Relaxed structures from a DFT study of these cases:
- N on O's site near the interface of amorphous HfO2 on amorphous InGaZn4O7
- N on O's site with added H near the interface of amorphous HfO2 on amorphous InGaZn4O7

They can include metastable forms and reference structures, such as a clean host or a free molecule. Learned potentials proposed many of the starting structures, and made any amorphous part.

A periodic cell (Ga11Hf40In11NO156Zn44, charge +1), relaxed in r2SCAN:
263
Lattice="11 0 0 0 11 0 0 0 26.5684" pbc="T T T"
O 4.386 8.608 0.136
O 10.94 7.107 0.55
O 2.945 6.468 0.661
In 1.446 2.507 0.85
O 6.76 8.958 0.923
O 9.706 9.485 0.869
Zn 7.334 7.102 1.118
Zn 0.142 10.776 1.05
O 6.17 5.541 1.314
Zn 5.906 1.785 1.427
O 1.865 9.966 1.438
O 1.274 4.471 1.476
Zn 2.856 8.36 1.451
O 5.169 10.975 1.514
In 7.985 10.5 1.592
O 10.845 1.559 2.026
Zn 4.42 6.012 1.97
Zn 3.32 0.058 2.138
Zn 10.159 7.918 2.175
O 7.79 1.436 2.309
O 2.617 1.853 2.473
Zn 5.526 9.139 2.516
O 5.39 3.237 2.565
O 8.894 4.122 2.672
Zn 6.921 4.359 2.695
Ga 9.29 2.357 2.776
O 8.415 7.254 2.783
O 4.229 7.797 2.873
Zn 1.465 5.177 3.216
O 3.449 5.414 3.608
O 0.11 6.514 3.643
O 7.042 9.953 3.577
Zn 0.978 1.839 3.716
In 3.727 3.211 3.732
O 10.252 9.18 3.899
O 3.992 10.581 3.991
In 9.043 5.709 4.117
Zn 5.79 0.243 4.373
O 1.712 3.525 4.437
O 9.955 1.881 4.515
Zn 8.208 8.696 4.463
O 7.088 4.88 4.614
Ga 3.611 7.043 4.606
O 2.188 8.361 4.562
Zn 10.139 10.944 4.715
Ga 0.401 7.965 4.755
O 5.03 2.068 5.023
O 1.27 0.3 5.092
Ga 2.744 10.037 5.157
Zn 6.373 3.362 5.475
O 8.267 7.196 5.671
O 5.051 7.386 5.703
Zn 1.048 4.701 5.906
O 10.05 4.969 5.858
Zn 9.566 3.076 6.103
Zn 6.526 6.148 6.082
O 8.894 10.391 6.098
O 2.388 6.105 6.246
O 6.015 10.852 6.373
Ga 1.181 1.363 6.637
O 0.09 7.946 6.562
O 7.774 2.427 6.731
Zn 5.374 8.989 6.733
Zn 4.678 1.305 6.758
Ga 7.696 0.509 6.931
O 0.466 3.012 6.923
O 5.371 4.522 6.87
O 3.316 9.505 6.868
In 9.471 6.586 7.323
O 2.854 1.14 7.39
Zn 10.215 9.584 7.36
Zn 3.72 5.308 7.454
Zn 1.988 7.671 7.534
O 0.072 0.345 7.708
O 7.655 5.523 7.992
O 6.357 8.342 8.343
In 6.594 3.658 8.411
Ga 2.681 10.472 8.446
O 5.24 2.026 8.49
O 7.704 0.279 8.746
Zn 0.673 3.91 8.699
O 10.726 5.601 8.713
O 9.406 8.408 8.737
O 2.636 4.153 8.849
O 3.496 6.912 8.825
O 1.451 9.122 8.791
Zn 3.331 2.367 9.202
Ga 0.252 0.95 9.448
Zn 4.645 8.36 9.435
Zn 5.742 0.552 9.616
In 6.756 6.462 9.613
O 4.202 10.251 9.582
O 2.054 0.785 9.824
O 10.719 2.637 9.835
In 7.711 9.348 9.783
O 5.365 4.895 10.022
In 10.955 8.967 10.281
Zn 8.252 1.335 10.434
O 7.374 3.116 10.411
In 3.31 5.521 10.417
O 10.112 10.903 10.389
Ga 10.349 5.915 10.463
O 8.464 6.118 10.893
O 6.044 7.988 10.859
O 4.096 2.078 11.034
O 0.581 7.158 11.026
O 6.893 10.973 11.087
Zn 5.575 3.359 11.364
O 8.941 8.861 11.485
In 3.334 10.977 11.513
Zn 8.473 4.245 11.583
Zn 10.713 2.621 11.803
N 10.449 4.54 11.779
O 1.595 9.797 11.926
O 2.311 4.567 12.003
O 3.708 6.875 12.111
Zn 2.055 7.944 12.174
Zn 9.423 10.602 12.247
O 9.067 1.562 12.3
Zn 2.72 2.658 12.355
Zn 8.317 7.383 12.547
Ga 5.165 7.94 12.582
O 4.717 9.741 12.587
Zn 6.391 10.772 12.941
O 0.999 1.821 12.958
O 5.139 4.019 13.161
Zn 0.432 5.503 13.157
O 6.563 7.026 13.412
O 3.661 0.924 13.463
O 8.18 4.096 13.514
Zn 3.446 5.128 13.57
Zn 1.067 10.856 13.683
O 6.522 1.616 13.771
O 1.384 7.102 13.783
Ga 8.257 2.265 13.866
Zn 6.487 5.089 13.949
O 9.576 6.641 13.879
O 10.218 9.962 13.877
O 2.935 3.213 14.349
O 7.17 9.58 14.279
Zn 10.751 8.133 14.36
Zn 4.074 10.248 14.593
Hf 4.785 2.24 14.665
O 10.908 4.254 14.722
O 4.521 8.199 14.712
O 2.179 9.695 14.877
Hf 1.131 2.684 14.981
O 9.312 1.513 15.174
Hf 9.265 5.256 15.389
O 3.108 5.738 15.416
Hf 2.582 7.695 15.432
Hf 8.748 10.315 15.368
Hf 6.507 7.838 15.528
O 0.994 0.837 15.579
O 7.248 5.877 15.598
O 4.757 0.675 15.997
O 5.082 3.745 16.036
O 8.481 8.32 16.1
O 8.178 3.735 16.204
O 0.649 7.906 16.17
O 7.528 0.449 16.53
O 10.258 9.98 16.613
O 1.842 3.289 16.8
Hf 1.317 10.267 16.867
O 5.37 6.561 17.009
O 5.875 9.094 17.007
Hf 3.378 4.625 17.111
Hf 8.722 2.048 17.219
O 9.8 6.017 17.155
O 2.904 8.772 17.187
Hf 6.581 4.698 17.374
Hf 10.106 8.025 17.483
Hf 5.834 0.064 17.654
O 1.938 0.695 18.076
O 10.235 3.502 18.058
Hf 4.466 7.913 18.194
O 10.148 1.017 18.289
O 7.234 2.853 18.318
O 2.961 6.222 18.3
Hf 0.897 2.299 18.517
O 4.873 4.26 18.497
O 0.329 9.391 18.647
O 7.662 5.785 18.738
O 8.741 8.654 18.916
O 7.49 0.282 18.992
O 4.725 9.872 18.964
O 5.08 1.482 19.203
O 2.301 3.792 19.216
Hf 9.541 5.086 19.194
O 0.28 6.848 19.325
Hf 9.352 10.593 19.569
O 5.628 7.408 19.832
Hf 4.171 3.219 20.086
Hf 1.833 5.666 20.078
Hf 7.191 1.971 20.303
Hf 7.649 7.679 20.3
O 8.631 3.616 20.378
Hf 1.06 8.758 20.376
O 0.616 1.982 20.518
O 2.751 7.561 20.607
O 2.384 10.3 20.565
Hf 4.343 10.959 20.554
O 10.932 4.66 20.734
O 8.966 1.106 20.847
O 8.961 6.383 20.943
O 5.885 3.397 21.106
O 10.866 10.331 21.056
O 3.319 1.658 21.185
O 3.568 4.995 21.185
O 8.336 9.504 21.285
O 6.153 0.505 21.426
Hf 9.997 2.723 21.572
Hf 4.677 7.364 21.667
Hf 1.571 0.701 21.843
O 4.697 9.429 21.891
O 10.944 7.974 22.064
O 6.697 7.97 22.163
O 1.395 5.932 22.308
Hf 10.216 5.886 22.469
O 5.744 5.867 22.64
O 7.854 2.524 22.68
Hf 6.583 10.024 22.71
Hf 9.878 9.849 22.85
O 10.829 1.145 22.951
O 1.735 3.253 22.967
Hf 6.526 4.048 22.964
O 1.625 9.716 23.015
Hf 2.955 4.684 23.14
O 10.301 3.929 23.2
O 3.557 7.256 23.36
O 8.272 5.459 23.462
Hf 1.528 7.702 23.465
O 4.616 3.471 23.629
O 8.274 10.87 23.562
O 2.352 0.986 23.791
O 8.828 8.245 23.778
Hf 7.096 7.065 24.099
O 5.72 0.588 24.23
Hf 0.543 2.462 24.487
O 10.951 6.708 24.477
O 6.046 8.878 24.505
Hf 7.739 1.482 24.655
O 10.768 9.662 24.742
Hf 4.048 1.874 24.847
Zn 9.127 4.118 24.883
O 2.45 5.662 24.865
O 7.167 3.558 24.978
Hf 1.83 10.42 25.018
O 9.528 2.106 25.108
O 5.587 6.099 25.255
O 2.142 8.4 25.284
Hf 3.898 7.149 25.478
O 2.399 2.896 25.601
Hf 9.838 8.086 25.644
O 10.98 4.093 25.736
O 3.659 0.022 25.766
O 8.166 7.001 25.917
O 0.795 0.878 26.046
Hf 5.552 10.171 26.061
O 7.285 0.367 26.317
Zn 5.905 4.399 26.27
O 5.128 2.595 26.373
Hf 1.082 5.635 26.407

A periodic cell (Ga11Hf40In11NO156Zn44, charge +2, net moment 1 μB), relaxed in r2SCAN:
263
Lattice="11 0 0 0 11 0 0 0 26.5684" pbc="T T T"
O 4.419 8.604 0.046
O 2.97 6.447 0.594
O 10.969 7.121 0.563
In 1.486 2.534 0.826
O 6.783 8.966 0.879
O 9.705 9.494 0.894
Zn 0.113 10.813 1.01
Zn 7.314 7.096 1.076
O 6.156 5.534 1.312
Zn 2.833 8.372 1.273
O 1.863 9.987 1.298
Zn 5.858 1.783 1.427
O 1.312 4.493 1.442
O 5.162 10.962 1.509
In 7.974 10.517 1.576
Zn 4.381 5.959 1.919
O 10.825 1.575 2.007
Zn 3.305 0.035 2.106
Zn 10.147 7.928 2.174
O 7.741 1.433 2.328
Zn 5.536 9.154 2.437
O 2.591 1.825 2.463
O 5.31 3.232 2.573
O 8.854 4.084 2.627
Zn 6.876 4.293 2.653
O 4.209 7.828 2.734
Ga 9.262 2.324 2.772
O 8.398 7.241 2.754
Zn 1.431 5.184 3.185
O 3.392 5.462 3.619
O 7.014 9.942 3.576
Zn 0.94 1.777 3.68
In 3.671 3.194 3.744
O 0.067 6.479 3.681
O 10.21 9.15 3.925
In 8.977 5.661 4.039
O 3.928 10.552 3.988
Zn 5.729 0.202 4.377
O 1.651 3.489 4.401
Ga 3.626 7.176 4.402
Zn 8.165 8.644 4.405
O 9.895 1.821 4.527
O 7.025 4.793 4.581
O 2.145 8.347 4.595
Ga 0.36 7.938 4.783
Zn 10.057 10.888 4.8
O 1.211 0.292 5.109
O 4.945 2.042 5.065
Ga 2.687 10.041 5.184
Zn 6.312 3.307 5.5
O 8.1 7.131 5.608
O 4.922 7.402 5.657
Zn 0.925 4.644 5.815
O 9.924 4.89 5.796
Zn 6.36 6.125 5.889
Zn 9.473 3 6.106
O 8.894 10.278 6.233
O 5.972 10.811 6.381
O 2.112 5.947 6.533
Ga 1.115 1.398 6.613
O 10.945 7.913 6.566
Zn 5.251 8.973 6.745
Zn 4.579 1.208 6.771
O 7.706 2.338 6.769
O 5.374 4.594 6.917
O 3.283 9.634 6.901
Ga 7.656 0.409 6.976
O 0.382 3.03 6.967
In 9.34 6.49 7.165
O 2.748 1.185 7.441
Zn 3.671 5.321 7.445
Zn 10.271 9.515 7.537
O 10.92 0.447 7.687
Zn 1.54 7.353 7.868
O 7.782 5.344 8.138
O 6.223 8.257 8.319
In 6.572 3.571 8.423
O 5.169 1.975 8.497
Zn 0.773 4.245 8.516
Ga 2.532 10.456 8.466
O 10.893 5.936 8.606
O 7.633 0.154 8.804
O 1.129 9.209 8.817
O 2.645 4.148 8.932
O 9.266 8.135 8.852
O 3.304 6.945 8.954
Zn 3.272 2.334 9.2
Ga 0.162 1.168 9.338
Zn 4.547 8.342 9.465
Zn 5.675 0.475 9.571
O 10.603 2.984 9.609
In 6.72 6.381 9.568
O 4.051 10.243 9.608
O 1.902 0.832 9.848
In 7.562 9.26 9.793
O 5.335 4.853 10.033
Ga 10.05 6.767 10.021
O 7.309 3.01 10.428
In 3.304 5.479 10.481
O 10.116 0.3 10.553
Zn 8.107 1.226 10.644
In 0.042 9.383 10.71
O 6.06 7.92 10.822
N 10.316 3.248 10.934
O 8.526 6.086 10.871
O 3.946 2.161 11.087
O 0.395 7.321 11.141
O 6.698 10.916 11.147
Zn 5.561 3.329 11.405
Zn 8.632 4.185 11.421
O 8.947 8.889 11.412
In 3.333 0.052 11.573
O 1.659 9.81 11.999
Zn 10.56 1.687 12.102
O 2.072 4.688 12.071
O 3.77 6.793 12.144
Zn 2.178 7.948 12.165
Zn 2.567 2.783 12.329
Zn 8.405 7.305 12.514
O 4.601 9.617 12.509
O 8.768 1.282 12.597
Ga 5.218 7.917 12.565
Zn 8.654 10.315 12.648
Zn 6.046 10.997 13.036
O 1.142 1.594 13.066
Zn 0.57 5.577 13.105
O 5.103 4.084 13.16
O 8.278 4.099 13.371
O 6.654 7.086 13.41
O 3.999 0.829 13.479
Zn 3.454 5.136 13.613
Zn 6.569 5.082 13.819
O 9.728 6.561 13.751
O 1.49 7.204 13.784
O 6.502 1.789 13.941
O 10.227 9.88 13.874
Zn 1.029 10.741 13.851
Ga 8.244 2.341 14.113
O 7.321 9.814 14.075
O 2.898 3.143 14.294
Zn 10.791 8.083 14.409
O 10.943 4.215 14.478
O 4.586 8.212 14.747
Zn 4.086 10.23 14.706
Hf 4.761 2.299 14.765
Hf 1.099 2.631 15.015
O 2.215 9.694 14.974
O 9.5 1.537 15.266
Hf 9.281 5.17 15.255
O 3.104 5.721 15.446
Hf 8.842 10.296 15.448
O 7.283 5.824 15.531
Hf 2.625 7.683 15.488
Hf 6.526 7.778 15.557
O 1.052 0.822 15.721
O 8.174 3.603 16.038
O 8.491 8.314 16.013
O 4.74 0.735 16.105
O 5.062 3.815 16.088
O 0.702 7.792 16.195
O 7.568 0.476 16.475
O 10.348 9.882 16.674
O 1.854 3.299 16.77
O 9.767 5.942 17
O 5.462 6.623 16.99
O 5.946 9.142 16.985
Hf 1.391 10.261 16.992
Hf 3.376 4.654 17.175
O 2.974 8.811 17.221
Hf 8.782 2.02 17.289
Hf 6.628 4.714 17.351
Hf 10.188 7.907 17.521
Hf 5.896 0.112 17.655
O 10.254 3.465 18.032
O 2.048 0.688 18.184
Hf 4.553 7.977 18.194
O 10.269 0.961 18.278
O 7.329 2.991 18.323
O 3.009 6.298 18.305
Hf 0.956 2.286 18.501
O 4.937 4.354 18.51
O 7.725 5.866 18.694
O 0.469 9.255 18.715
O 7.623 0.45 18.909
O 8.787 8.689 18.872
O 4.815 9.922 18.982
O 2.355 3.852 19.145
O 0.171 6.627 19.105
O 5.179 1.544 19.204
Hf 9.585 5.085 19.151
Hf 9.398 10.605 19.599
O 5.656 7.421 19.827
Hf 4.238 3.284 20.082
Hf 1.818 5.688 20.066
Hf 7.26 2.053 20.337
Hf 7.7 7.683 20.253
O 8.683 3.666 20.413
O 0.675 2.04 20.498
Hf 1.192 8.916 20.511
Hf 4.439 0.041 20.569
O 2.742 7.565 20.648
O 10.97 4.671 20.737
O 2.48 10.409 20.666
O 9.03 1.162 20.836
O 9.003 6.403 20.913
O 5.933 3.479 21.099
O 10.912 10.421 21.068
O 3.413 1.744 21.191
O 3.535 4.962 21.198
O 8.391 9.536 21.252
O 6.25 0.54 21.408
Hf 10.065 2.769 21.574
Hf 4.727 7.404 21.678
Hf 1.639 0.849 21.892
O 4.784 9.47 21.86
O 10.994 7.969 22.03
O 6.767 7.977 22.128
O 1.409 5.905 22.311
Hf 10.21 5.909 22.466
O 5.743 5.908 22.641
O 7.841 2.548 22.663
Hf 6.681 10.023 22.672
O 1.682 3.112 22.864
Hf 9.975 9.893 22.888
O 10.851 1.16 22.968
Hf 6.54 4.091 22.985
O 1.548 9.704 23.022
Hf 2.885 4.57 23.112
O 10.306 3.961 23.219
O 8.281 5.493 23.426
O 3.605 7.394 23.364
Hf 1.563 7.671 23.468
O 8.335 10.9 23.543
O 4.611 3.481 23.611
O 2.435 0.935 23.804
O 8.893 8.272 23.767
Hf 7.148 7.095 24.084
O 5.742 0.618 24.222
Hf 0.495 2.47 24.519
O 10.968 6.721 24.485
O 6.132 8.919 24.463
Hf 7.757 1.508 24.633
O 2.451 5.692 24.773
O 10.767 9.732 24.814
Hf 4.084 1.876 24.851
Zn 9.126 4.162 24.91
O 7.183 3.58 24.971
O 9.535 2.107 25.131
Hf 1.856 10.415 25.055
O 5.643 6.111 25.238
O 2.123 8.383 25.303
Hf 3.945 7.129 25.419
O 2.386 2.956 25.52
O 10.969 4.125 25.743
Hf 9.866 8.11 25.656
O 3.689 0.037 25.789
O 8.207 7.007 25.903
O 0.828 0.922 26.046
Hf 5.585 10.187 26.02
O 7.295 0.394 26.305
Zn 5.914 4.395 26.258
O 5.096 2.616 26.388
Hf 1.098 5.662 26.36

A periodic cell (Ga11Hf40In11NO156Zn44, charge +2, net moment 1 μB), relaxed in r2SCAN:
263
Lattice="11 0 0 0 11 0 0 0 26.5684" pbc="T T T"
O 4.439 8.613 0.019
O 2.976 6.471 0.582
O 10.972 7.138 0.56
In 1.483 2.557 0.842
O 6.798 9.006 0.877
O 9.71 9.52 0.882
Zn 0.111 10.845 1.021
Zn 7.316 7.134 1.08
Zn 2.84 8.409 1.224
O 6.157 5.571 1.302
O 1.872 10.022 1.265
Zn 5.856 1.819 1.441
O 1.316 4.527 1.428
O 5.151 0 1.502
In 7.99 10.566 1.567
Zn 4.388 6.008 1.91
O 10.831 1.607 2.02
Zn 3.296 0.069 2.122
Zn 10.147 7.961 2.163
O 7.759 1.494 2.295
Zn 5.555 9.219 2.425
O 2.579 1.857 2.493
O 5.314 3.272 2.588
O 8.856 4.158 2.638
Zn 6.878 4.345 2.654
O 4.221 7.901 2.698
Ga 9.271 2.396 2.759
O 8.394 7.301 2.768
Zn 1.449 5.285 3.138
O 3.398 5.553 3.622
O 7.01 10.016 3.57
Zn 0.933 1.844 3.735
In 3.662 3.253 3.745
O 0.077 6.56 3.684
O 10.207 9.245 3.887
O 3.896 10.622 4.012
In 8.967 5.735 4.068
O 1.639 3.589 4.348
Zn 5.704 0.251 4.394
Ga 3.659 7.286 4.363
Zn 8.169 8.723 4.394
O 9.904 1.931 4.516
O 7.006 4.885 4.57
O 2.157 8.411 4.637
Ga 0.352 8.044 4.767
Zn 10.069 10.99 4.754
O 4.918 2.125 5.097
O 1.184 0.364 5.224
Ga 2.677 10.119 5.241
Zn 6.29 3.399 5.498
O 8.1 7.239 5.641
Zn 0.847 4.711 5.704
O 4.911 7.48 5.665
O 9.894 5.007 5.83
Zn 6.374 6.228 5.882
Zn 9.464 3.101 6.115
O 8.909 10.461 6.195
O 5.972 10.879 6.374
O 10.941 8.07 6.54
O 2.035 5.844 6.701
Zn 4.559 1.26 6.796
Ga 1.06 1.417 6.789
O 7.695 2.444 6.761
Zn 5.285 9.034 6.787
O 5.444 4.708 6.937
O 3.335 9.711 6.927
Ga 7.637 0.518 6.976
O 0.35 3.083 6.966
In 9.345 6.698 7.246
O 2.742 1.219 7.526
Zn 3.747 5.415 7.493
Zn 10.199 9.691 7.522
Zn 1.541 7.413 7.84
O 10.945 0.517 7.955
O 7.885 5.399 8.229
Zn 1.008 4.434 8.255
O 6.287 8.286 8.339
In 6.594 3.627 8.419
O 5.197 2.022 8.502
O 10.95 6.096 8.533
Ga 2.568 10.461 8.527
O 7.612 0.23 8.786
O 9.346 8.432 8.832
O 1.283 9.118 8.834
O 2.77 4.152 8.948
O 3.42 6.916 8.957
Zn 3.29 2.322 9.24
Zn 4.61 8.345 9.476
Zn 5.71 0.521 9.601
In 6.779 6.427 9.612
O 4.123 10.239 9.636
Ga 0.171 1.124 9.709
In 7.648 9.318 9.833
O 1.96 0.771 9.95
O 10.799 4.005 9.942
O 5.437 4.857 10.104
Ga 10.296 5.931 10.221
O 7.303 2.926 10.392
In 3.373 5.465 10.508
In 10.917 8.967 10.469
Zn 8.216 1.197 10.606
N 10.608 2.846 10.563
O 10.025 10.995 10.561
O 6.102 7.937 10.866
O 8.599 5.906 10.962
O 3.988 2.088 11.094
O 6.801 10.905 11.137
O 0.433 6.943 11.241
Zn 5.515 3.259 11.393
O 8.958 8.817 11.534
Zn 8.197 4.115 11.56
In 3.317 10.954 11.575
O 1.565 9.675 11.885
O 2.149 4.599 12.072
O 3.779 6.8 12.152
Zn 2.177 7.912 12.199
Zn 2.584 2.65 12.366
Zn 9.323 10.541 12.412
Zn 10.442 2.581 12.53
O 8.861 1.444 12.595
Zn 8.413 7.293 12.563
Ga 5.227 7.898 12.614
O 4.705 9.665 12.591
O 1.014 1.615 13.022
Zn 0.601 5.589 12.997
Zn 6.356 10.764 13.025
O 5.081 3.973 13.177
O 8.148 4.025 13.442
O 6.647 6.974 13.4
O 3.691 0.837 13.497
Zn 3.419 5.045 13.631
Zn 1.093 10.732 13.739
O 9.736 6.505 13.793
O 1.499 7.132 13.816
O 6.448 1.594 13.893
Zn 6.443 5.046 13.922
O 10.275 9.849 13.937
O 10.813 3.992 14.141
Ga 8.14 2.253 14.228
O 2.848 3.131 14.348
O 7.253 9.547 14.274
Zn 10.818 8.028 14.433
Zn 4.095 10.189 14.626
Hf 4.701 2.187 14.715
O 4.601 8.136 14.713
O 2.222 9.62 14.904
Hf 1.07 2.555 15.024
Hf 9.253 5.097 15.215
O 9.496 1.45 15.286
O 3.101 5.671 15.447
Hf 8.842 10.221 15.43
O 7.319 5.785 15.548
Hf 2.671 7.645 15.483
Hf 6.59 7.792 15.527
O 1.089 0.743 15.66
O 8.135 3.49 15.994
O 4.723 0.64 16.063
O 5.047 3.718 16.06
O 8.559 8.222 16.069
O 0.737 7.826 16.22
O 7.542 0.431 16.432
O 10.321 9.861 16.711
O 1.768 3.291 16.769
O 9.842 5.854 16.918
Hf 1.386 10.184 16.945
O 5.458 6.571 16.97
O 5.971 9.084 16.998
Hf 3.363 4.591 17.154
O 3.012 8.782 17.196
Hf 8.759 1.935 17.318
Hf 6.613 4.677 17.341
Hf 10.191 7.849 17.511
Hf 5.887 0.063 17.626
O 10.232 3.404 18.022
O 2.023 0.639 18.137
Hf 4.574 7.92 18.181
O 10.276 0.923 18.291
O 7.339 2.983 18.33
O 3.003 6.245 18.281
Hf 0.948 2.235 18.504
O 4.932 4.318 18.489
O 7.764 5.835 18.64
O 0.493 9.198 18.712
O 7.652 0.456 18.861
O 8.812 8.657 18.882
O 4.83 9.882 18.976
O 2.364 3.804 19.13
Hf 9.593 5.028 19.13
O 0.161 6.557 19.074
O 5.18 1.513 19.18
Hf 9.413 10.569 19.595
O 5.68 7.38 19.82
Hf 1.827 5.657 20.036
Hf 4.241 3.254 20.073
Hf 7.268 2.039 20.331
Hf 7.717 7.663 20.255
O 8.689 3.645 20.419
O 0.688 2.011 20.503
Hf 1.214 8.905 20.504
Hf 4.453 0.017 20.551
O 2.76 7.542 20.609
O 10.981 4.636 20.73
O 2.492 10.399 20.657
O 9.034 1.138 20.829
O 9.009 6.372 20.901
O 5.938 3.461 21.089
O 10.922 10.406 21.059
O 3.429 1.72 21.193
O 3.533 4.935 21.178
O 8.394 9.521 21.245
O 6.263 0.521 21.388
Hf 10.075 2.744 21.574
Hf 4.735 7.395 21.664
O 4.799 9.456 21.85
Hf 1.656 0.829 21.901
O 0.002 7.965 22.025
O 6.777 7.963 22.125
O 1.415 5.906 22.297
Hf 10.226 5.889 22.446
O 5.738 5.897 22.627
O 7.843 2.539 22.655
Hf 6.696 10.011 22.661
O 1.692 3.113 22.865
Hf 9.987 9.895 22.884
O 10.86 1.15 22.967
Hf 6.543 4.087 22.975
O 1.561 9.709 23.021
Hf 2.893 4.572 23.097
O 10.311 3.951 23.211
O 3.606 7.4 23.348
O 8.289 5.494 23.421
Hf 1.563 7.672 23.466
O 8.343 10.901 23.53
O 4.615 3.482 23.607
O 2.426 0.946 23.82
O 8.898 8.282 23.766
Hf 7.161 7.095 24.082
O 5.747 0.63 24.22
Hf 0.507 2.469 24.521
O 10.972 6.724 24.485
O 6.146 8.926 24.453
Hf 7.765 1.513 24.619
O 2.46 5.698 24.76
O 10.777 9.737 24.807
Hf 4.087 1.89 24.86
Zn 9.133 4.163 24.901
O 7.187 3.583 24.962
O 9.543 2.112 25.123
Hf 1.861 10.423 25.072
O 5.652 6.115 25.224
O 2.127 8.386 25.303
Hf 3.957 7.135 25.4
O 2.391 2.962 25.534
O 10.977 4.133 25.736
Hf 9.869 8.123 25.653
O 3.7 0.046 25.783
O 8.208 7.024 25.907
Hf 5.598 10.204 26.006
O 0.829 0.935 26.052
O 7.304 0.408 26.293
Zn 5.926 4.411 26.254
Hf 1.099 5.681 26.34
O 5.097 2.639 26.395
